Relaxed structures: amorphous Hf40Y23Al21Zr16 oxynitride with 7% N

A learned potential made each cell by melting and quenching, and DFT then relaxed it at 0 K.

A cell of the glass, with its volume free (Al8Hf14N4O58Y8Zr6), relaxed in r2SCAN+rVV10:
98
Lattice="10.6399 0 0 0 10.6399 0 0 0 10.6399" pbc="T T T"
O 5.195 5.77 0.091
O 2.681 4.959 0.192
Hf 1.377 6.796 0.17
Y 6.359 3.575 0.256
Hf 1.222 3.234 0.383
O 0.125 5.076 0.404
Zr 3.843 8.791 0.422
N 7.787 10.47 0.428
Al 9.042 9.085 0.586
O 5.746 1.545 0.845
O 10.206 2.029 0.764
O 7.87 7.638 0.816
O 10.463 7.855 0.949
O 2.848 7.267 1.615
Al 0.87 9.235 1.646
Y 3.705 1.357 1.772
Hf 3.988 5.511 1.756
O 10.004 10.188 1.788
O 4.93 3.726 2.045
O 7.667 4.794 2.113
O 4.822 9.679 2.125
O 1.927 2.953 2.17
Al 9.938 1.214 2.339
O 2.255 10.21 2.374
Y 6.808 0.369 2.541
Zr 7.404 6.716 2.541
O 5.401 6.85 2.583
O 8.344 1.959 2.679
O 0.718 8.41 3.301
O 7.029 8.862 3.405
O 5.236 1.586 3.557
O 10.115 4.574 3.588
Hf 8.405 3.668 3.68
O 3.639 5.005 3.708
Hf 5.018 8.566 3.841
O 0.049 1.419 3.927
Al 2.024 9.345 3.942
Hf 4.966 3.459 4.194
Y 1.29 3.39 4.252
O 8.407 7.077 4.28
Y 10.598 6.732 4.438
O 3.115 8.02 4.403
O 6.731 4.483 4.533
O 7.579 0.147 4.88
O 3.234 2.495 4.885
Al 8.097 9.016 4.862
O 2.035 10.563 5.228
N 1.558 5.384 5.304
Hf 3.459 6.153 5.381
O 5.355 7.221 5.391
O 9.755 9.49 5.369
O 4.891 9.936 5.361
O 8.564 2.674 5.641
Zr 0.098 0.538 5.861
Zr 3.767 0.897 5.945
O 4.632 4.657 6.249
O 9.468 5.455 6.234
Y 7.137 6.159 6.201
O 5.591 2.184 6.3
O 0.581 2.59 6.345
Hf 7.39 1.113 6.511
O 0.588 7.601 6.527
O 7.537 8.419 6.458
Al 8.954 3.872 6.883
Hf 0.78 5.587 7.154
Al 5.636 3.649 7.314
O 2.93 6.639 7.298
Y 5.361 8.727 7.302
O 7.291 4.222 7.352
O 9.146 0.647 7.484
O 2.876 1.61 7.626
Y 9.486 8.746 7.65
O 0.88 10.044 7.655
Al 1.489 2.704 7.827
O 6.322 0.002 7.871
O 3.444 9.632 7.884
O 5.607 6.546 8.116
Hf 1.885 8.282 8.091
O 2.087 4.302 8.241
O 10.008 4.149 8.306
O 8.339 7.093 8.667
Zr 3.809 5.418 8.912
N 0.485 6.846 8.935
O 5.02 3.753 8.95
O 0.633 1.844 9.139
Zr 2.332 0.357 9.291
O 7.518 1.935 9.393
Hf 9.491 5.584 9.582
O 3.181 7.275 9.647
O 9.667 9.663 9.627
Hf 9.279 1.003 9.707
Hf 6.676 6.9 9.81
O 5.675 8.717 9.849
Hf 6.212 0.281 9.947
O 7.676 5.1 10.128
O 4.105 0.031 10.341
N 1.827 9.237 10.422
O 2.71 2.02 10.518

A cell of the glass, with its volume free (Al8Hf15N5O60Y9Zr6), relaxed in r2SCAN+rVV10:
103
Lattice="10.8751 0 0 0 10.8751 0 0 0 10.8751" pbc="T T T"
O 8.216 0.423 0.044
Zr 7.263 4.732 0.115
Y 1.627 2.417 0.415
O 9.312 3.701 0.356
O 2.599 6.209 0.625
O 8.728 6.167 0.843
Y 4.401 7.55 0.785
Hf 3.679 10.707 0.908
O 6.214 6.463 0.962
O 7.066 9.158 1.281
O 1 4.132 1.415
O 0.441 6.82 1.6
Hf 9.034 10.183 1.593
O 5.405 0.671 1.79
Y 5.012 2.877 1.831
O 7.071 3.723 1.915
Hf 10.095 4.885 1.942
O 2.551 1.081 2.143
Al 2.075 5.436 2.209
O 4.208 9.191 2.288
O 3.516 4.3 2.444
Hf 7.539 7.114 2.414
O 9.292 8.39 2.399
O 10.484 0.162 2.669
O 3.264 6.693 3.031
Al 0.049 7.91 2.965
O 1.486 8.982 2.991
Hf 6.101 10.1 3.017
O 7.885 0.138 3.063
O 9.527 3.394 3.378
Hf 1.448 0.175 3.492
O 0.696 5.279 3.517
O 8.817 5.856 3.451
O 6.31 5.739 3.6
Zr 7.559 4.075 3.872
O 6.871 8.39 3.892
O 5.496 3.255 3.991
Hf 3.28 8.396 4.149
Hf 4.365 5.218 4.18
Y 9.364 1.271 4.341
O 0.905 1.823 4.48
O 10.498 7.905 4.658
O 4.841 9.921 4.66
Zr 0.603 3.888 4.994
O 2.632 4.36 5.077
O 7.49 2.247 5.236
N 2.231 10.286 5.292
N 4.559 7.074 5.377
O 2.046 7.511 5.499
Al 5.721 2.737 5.707
Y 9.157 6.564 5.671
O 10.226 10.53 5.835
Zr 6.029 8.49 5.906
O 10.021 2.533 6.03
O 8.032 4.585 5.971
O 4.848 4.299 6.095
Hf 0.694 8.823 6.13
O 5.095 1.165 6.231
Al 3.871 10.68 6.23
O 10.727 5.251 6.375
O 7.253 10.256 6.461
O 7.337 7.22 6.699
Y 0.968 1.108 6.775
Al 3.113 4.061 6.796
Al 8.518 2.964 6.869
O 1.495 3.211 6.976
Hf 3.365 7.271 7.149
Al 6.655 0.902 7.244
N 4.479 9.134 7.228
O 9.878 8.198 7.317
Y 6.425 5.349 7.42
O 6.566 2.858 7.451
Hf 9.026 10.062 7.479
O 2.34 5.505 7.65
O 2.909 0.467 7.736
O 1.784 8.617 7.823
O 8.397 1.207 7.866
Hf 0.448 4.633 8.249
O 3.943 3.432 8.267
O 4.761 6.274 8.285
O 9.569 3.51 8.396
O 10.737 10.782 8.432
O 5.927 0.587 8.869
Zr 3.281 9.698 8.897
O 7.881 9.136 9.045
O 7.686 5.647 9.211
Hf 5.214 2.472 9.355
O 0.197 6.406 9.459
Y 3.393 5.193 9.642
Y 9.024 7.303 9.572
O 3.061 7.575 9.647
O 1.575 3.802 9.66
Zr 9.055 2.183 9.942
O 7.133 2.805 10.068
Al 0.315 10.463 10.109
Hf 6.676 10.132 10.234
N 4.75 9.535 10.472
O 3.859 1.7 10.746
O 5.132 4.13 10.671
Hf 1.254 7.641 10.683
O 10.293 9.023 10.734
N 1.978 9.919 10.672
O 10.772 1.194 10.753

A cell of the glass, with its volume free (Al7Hf15N4O60Y9Zr6), relaxed in r2SCAN+rVV10:
101
Lattice="10.7777 0 0 0 10.7777 0 0 0 10.7777" pbc="T T T"
O 9.129 10.345 0.045
O 3.697 0.216 0.132
O 4.86 4.894 0.086
O 10.486 7.658 0.212
Hf 1.628 8.201 0.216
Al 9.07 8.599 0.212
Y 2.29 4.732 0.308
O 3.686 8.156 0.327
Hf 9.273 4.051 1.053
O 1.055 9.937 1.058
Hf 10.372 0.633 1.239
O 6.221 7.032 1.294
Y 2.514 1.391 1.37
Al 6.646 8.722 1.424
O 7.268 4.492 1.451
O 2.024 6.494 1.579
Hf 5.77 3.141 1.691
O 7.048 1.391 1.827
O 8.315 8.463 1.808
O 5.159 9.42 2.067
Y 4.156 6.977 2.182
O 1.833 3.434 2.431
O 9.691 2.409 2.486
O 9.557 5.407 2.503
N 4.357 1.824 2.598
O 4.549 4.699 2.757
O 9.238 10.674 2.883
Al 5.079 0.162 3.017
O 1.096 0.709 2.986
O 0.103 8.227 3.192
Al 9.3 8.948 3.204
Y 7.478 5.667 3.384
O 6.758 3.221 3.594
Y 0.676 6.072 3.557
Hf 7.956 1.416 3.736
Hf 3.407 3.336 3.683
O 2.747 7.43 3.988
O 6.596 10.646 3.959
Zr 0.325 2.244 4.136
O 5.564 7.104 4.098
Y 1.677 9.461 4.128
O 3.96 10.337 4.296
O 8.204 8.32 4.434
O 10.729 4.089 4.718
O 9.591 1.386 5.138
O 2.612 4.79 5.089
Hf 6.232 8.833 5.083
O 2.148 2.204 5.155
O 4.595 2.539 5.298
Al 6.28 3.489 5.364
Hf 3.886 6.422 5.396
O 10.264 6.49 5.382
N 7.666 4.834 5.5
O 0.149 9.282 5.656
O 7.185 1.947 5.754
Zr 4.274 0.555 6.06
N 5.033 4.842 6.223
Hf 9.59 4.714 6.263
Hf 9.242 7.922 6.318
O 4.629 8.093 6.292
O 5.855 10.277 6.523
Hf 3.081 3.404 6.642
O 7.151 7.848 6.606
N 2.611 10.317 6.887
O 2.53 6.917 6.975
O 8.749 9.9 6.98
Hf 8.544 1.156 7.058
Zr 6.613 5.834 7.185
O 8.75 6.165 7.514
Zr 0.405 9.878 7.539
O 9.259 3.066 7.584
O 4.234 2.016 7.804
O 0.409 4.896 7.822
Hf 3.364 8.642 7.805
O 1.655 2.506 7.925
O 10.419 8.114 8.011
Al 1.92 5.761 8.108
O 10.378 0.828 8.164
O 3.195 4.591 8.372
Y 6.821 9.176 8.43
O 7.34 0.713 8.635
O 6.506 4.522 8.756
O 5.839 7.023 8.804
O 4.653 9.611 8.942
Zr 10.769 2.775 8.98
Y 2.707 0.86 9.081
O 1.81 9.287 9.139
Zr 4.828 3.505 9.305
Y 10.061 6.306 9.312
O 1.702 6.498 9.66
O 8.037 7.762 9.877
O 8.547 5.168 10.296
Hf 6.688 5.981 10.345
O 0.874 1.489 10.544
O 5.986 2.359 10.539
O 3.234 2.806 10.478
Hf 7.484 0.98 10.595
O 0.179 4.239 10.582
O 9.11 2.185 10.711
Al 4.632 9.594 10.753
O 6.468 9.801 10.77

A cell of the glass, with its volume free (Al8Hf15N5O60Y9Zr6), relaxed in r2SCAN+rVV10:
103
Lattice="10.835 0 0 0 10.835 0 0 0 10.835" pbc="T T T"
O 6.391 6.114 0.325
Y 1.543 0.313 0.403
Zr 10.231 7.93 0.395
O 3.161 4.614 0.638
O 8.618 9.313 0.638
N 5.863 9.11 0.763
O 6.058 1.104 1.005
O 0.153 2.024 1.087
O 2.956 7.362 1.173
O 3.322 1.613 1.297
Hf 1.7 5.892 1.331
O 3.082 9.822 1.409
O 7.007 3.861 1.569
O 8.56 1.045 1.691
O 10.194 4.54 1.684
O 8.533 7.037 1.862
O 0.311 10.137 1.877
N 0.305 7.214 2.14
Hf 6.849 5.974 2.343
Al 10.21 0.718 2.389
Y 3.785 3.491 2.434
Hf 6.98 2.027 2.569
Y 4.614 10.741 2.596
Al 0.192 3.333 2.698
O 1.746 4.242 2.819
O 4.971 5.492 2.834
Y 8.07 9.166 2.823
Y 1.916 8.657 2.94
Hf 9.851 6.149 3.372
O 0.266 1.79 3.507
O 5.115 2.039 3.465
O 6.827 0.103 3.552
O 2.656 6.529 3.606
O 6.551 7.552 3.719
O 8.043 5.198 3.801
O 9.514 10.682 3.91
O 2.973 0.422 4.149
O 3.998 8.83 4.102
O 10.525 4.26 4.308
O 7.643 2.632 4.449
Hf 4.585 6.824 4.353
O 9.049 7.846 4.385
Zr 1.81 5.093 4.805
O 3.478 3.669 4.874
O 0.892 9.095 4.853
Y 0.857 0.418 5.078
Al 7.297 4.267 5.087
O 0.286 6.462 5.137
Zr 8.163 0.694 5.18
O 5.864 5.226 5.3
Zr 4.012 1.637 5.39
Al 7.365 7.893 5.437
Al 4.259 9.304 5.809
O 7.731 9.615 5.828
O 10 1.677 6.041
O 3.493 6.025 5.981
Hf 10.446 8.131 6.035
O 5.018 0.02 6.226
Al 4.547 4.465 6.19
N 5.615 8.059 6.168
Hf 10.122 3.733 6.419
O 1.285 3.805 6.365
O 2.346 1.362 6.577
O 5.293 2.837 6.558
O 8.068 4.249 6.704
O 8.511 7.248 6.703
O 3.18 8.855 7.148
O 10.722 10.044 7.098
N 7.813 0.945 7.208
Zr 6.565 10.079 7.604
O 10.261 5.373 7.782
Hf 4.673 7.136 7.774
O 0.773 7.63 7.764
O 4.759 5.011 7.875
Hf 1.623 2.6 8.028
Hf 9.757 0.885 8.058
Y 6.778 2.703 8.155
Hf 8.364 5.938 8.212
N 10.416 2.83 8.329
Zr 1.596 9.533 8.363
O 6.546 6.659 8.583
O 1.889 4.703 8.661
Al 0.794 6.088 8.658
O 0.959 0.704 8.936
O 5.346 8.734 9.008
O 7.849 9.571 9.108
O 6.16 0.71 9.163
O 3.156 2.653 9.248
O 3.567 6.832 9.507
O 7.97 4.232 9.571
Hf 3.679 4.668 9.566
O 3.149 10.229 9.707
O 8.898 7.054 9.818
O 8.812 1.36 9.856
O 5.431 3.46 10.042
Hf 6.989 7.975 10.21
O 0.712 9.078 10.153
Y 4.42 1.301 10.285
O 0.6 6.239 10.432
Y 9.827 3.277 10.56
Hf 7.541 0.102 10.763
Al 6.677 4.435 10.751
Hf 3.969 8.62 10.791

A cell of the glass, with its volume free (Al8Hf15N4O60Y8Zr6), relaxed in r2SCAN+rVV10:
101
Lattice="10.7982 0 0 0 10.7982 0 0 0 10.7982" pbc="T T T"
Al 2.447 3.277 0.045
Y 10.031 2.142 0.297
O 2.355 9.813 0.331
O 3.475 1.79 0.35
N 6.278 4.609 0.47
O 6.301 7.767 0.616
O 0.452 7.255 0.804
Hf 6.302 9.944 1.12
O 8.773 6.173 1.415
O 5.754 1.092 1.509
Hf 6.931 2.843 1.576
O 3.738 6.877 1.62
O 0.697 1.409 1.792
Hf 6.71 6.124 1.792
O 10.739 9.687 1.797
O 2.667 3.602 1.858
O 8.605 1.843 1.965
Al 4.127 2.036 1.994
Y 1.681 5.921 2.004
Hf 9.365 8.138 2.048
O 7.996 9.629 2.096
Hf 1.819 10.496 2.156
O 0.067 4.326 2.428
O 5.07 9.295 2.744
O 7.591 4.292 2.95
O 2.311 8.603 2.902
O 5.286 3.032 2.959
O 3.086 1.082 3.097
Hf 1.186 2.807 3.153
O 10.729 6.928 3.287
Y 9.407 0.384 3.403
Hf 9.391 5.305 3.492
O 5.536 6.066 3.515
O 7.954 7.003 3.516
Zr 4.008 7.531 3.651
O 9.661 9.043 4.098
O 0.992 10.593 4.137
O 10.412 2.162 4.225
O 2.513 6.204 4.197
Al 5.83 9.664 4.263
Hf 0.84 8.531 4.357
O 7.4 10.324 4.627
Hf 6.107 3.779 4.707
O 2.186 3.038 4.883
Al 6.789 6.798 4.938
O 7.769 2.435 5.085
N 5.435 8.091 5.201
N 10.225 4.794 5.276
Y 2.81 0.71 5.378
O 7.168 5.174 5.507
O 2.558 9.049 5.515
O 4.968 10.685 5.487
Hf 2.47 4.87 5.736
Hf 9.589 2.946 5.887
Hf 8.84 9.094 5.948
O 9.209 0.333 6.027
O 4.35 4.398 5.982
O 5.591 2.287 6.087
Hf 6.994 0.822 6.237
O 0.067 8.105 6.222
O 7.933 7.401 6.289
Al 5.108 9.24 6.644
Y 9.555 6.055 7.036
O 2.553 6.546 7.03
O 0.079 2.016 7.217
O 6.725 9.723 7.255
Zr 1.997 8.482 7.375
N 2.96 1.666 7.5
O 8.898 3.979 7.566
O 1.75 4.249 7.584
Hf 4.551 2.934 7.656
O 3.851 9.324 7.842
Zr 10.025 0.305 8.024
O 8.009 1.311 7.971
O 9.279 9.192 7.987
Al 1.495 2.575 8.074
O 1.099 10.132 8.281
O 5.921 4.297 8.51
O 5.384 1.4 8.748
O 0.233 6.383 8.685
Hf 2.253 5.747 8.963
O 8.294 6.173 9.104
Zr 7.835 4.146 9.213
Y 7.579 8.392 9.208
Y 3.414 0.338 9.416
Al 6.982 1.048 9.386
O 3.578 3.961 9.537
O 2.192 7.817 9.452
O 4.259 6.413 9.598
O 1.236 2.419 9.813
O 9.995 0.33 9.981
Al 5.064 4.889 9.951
O 7.277 10.342 10.177
Y 0.356 9.163 10.321
O 7.587 2.37 10.375
O 9.502 4.148 10.434
Zr 10.032 6.088 10.457
O 4.816 9.693 10.463
O 1.506 4.991 10.708
O 9.189 8.182 10.664
Zr 3.811 8.042 10.777

A cell of the glass, with its volume free (Al8Hf15N5O60Y9Zr6), relaxed in r2SCAN+rVV10:
103
Lattice="10.9074 0 0 0 10.9074 0 0 0 10.9074" pbc="T T T"
Y 7.319 0.536 0.042
N 3.587 4.472 0.16
Zr 7.298 5.697 0.234
O 2.115 10.592 0.185
O 6.61 3.801 0.321
Hf 9.992 3.624 0.757
O 5.525 6.572 0.804
O 8.635 2.111 0.993
O 7.752 7.657 0.984
O 0.95 4.228 1.225
Hf 9.387 8.771 1.284
O 2.963 7.449 1.547
O 3.32 1.781 1.608
O 0.222 1.938 1.746
Zr 3.901 5.616 1.744
O 6.184 1.461 1.901
Hf 1.81 0.623 1.961
O 0 10.136 1.985
O 8.167 10.286 2.069
O 5.513 9.016 2.216
Al 6.411 7.368 2.325
Hf 9.59 0.783 2.433
O 7.308 5.531 2.362
Hf 7.339 3.356 2.451
Al 4.672 2.025 2.604
N 9.478 4.148 2.645
O 5.089 3.765 2.771
O 10.113 7.667 2.824
Zr 3.74 8.555 3.121
O 2.452 10.117 3.198
Hf 0.628 3.701 3.325
O 2.59 4.867 3.281
O 8.156 1.738 3.527
Y 6.52 10.602 3.482
N 4.927 6.625 3.636
Y 9.021 6.099 3.836
O 7.36 7.854 3.9
O 1.554 1.985 3.963
O 4.855 1.101 4.112
Y 0.431 9.074 4.082
O 10.219 0.198 4.25
O 2.229 7.741 4.337
O 7.026 3.791 4.526
Al 2.127 6.031 4.543
Hf 4.933 4.681 4.633
O 0.481 5.362 4.687
O 4.883 9.254 4.859
O 10.215 3.047 4.979
Hf 5.986 7.611 5.379
O 7.157 0.543 5.515
Hf 8.335 2.315 5.451
Zr 0.548 1.141 5.568
O 4.161 3.139 5.723
O 3.253 5.499 5.784
O 10.345 7.987 5.853
Hf 5.268 1.452 6.042
O 5.95 5.664 6.097
O 8.616 5.862 6.142
N 1.235 10.211 6.129
Y 3.38 9.585 6.581
O 9.516 1.038 6.692
O 6.664 2.763 6.836
Y 10.741 4.776 6.759
O 7.383 8.172 6.945
O 3.348 1.066 7.043
Al 9.081 7.482 7.008
O 0.851 2.563 7.119
O 4.679 7.749 7.062
Al 0.482 8.855 7.145
O 1.89 7.666 7.163
Hf 7.234 4.708 7.283
O 5.535 10.731 7.278
Hf 2.891 3.068 7.403
O 8.979 3.612 7.382
Y 7.84 10.467 7.45
Zr 3.177 6.341 7.7
O 1.835 4.759 8.032
O 9.652 9.154 7.971
O 10.003 6.469 8.206
O 4.572 4.135 8.263
Hf 9.87 2.038 8.462
Y 5.851 7.751 8.941
O 1.113 9.341 8.857
O 8.177 1.215 8.987
O 6.983 5.799 8.992
O 3.622 9.923 8.964
Al 5.154 10.752 8.98
Hf 2.113 0.428 9.254
O 0.095 0.592 9.266
N 2.744 2.427 9.408
O 3.845 7.118 9.445
O 6.508 9.742 9.484
Al 10.376 9.738 9.53
O 10.741 3.422 9.712
O 5.374 1.249 9.942
Al 10.452 6.512 9.889
Zr 4.758 3.215 10.045
O 1.26 6.203 10.083
Hf 1.765 4.221 10.233
Y 2.257 8.212 10.463
O 10.536 8.145 10.588
O 9.153 10.218 10.682
O 9.353 5.469 10.832
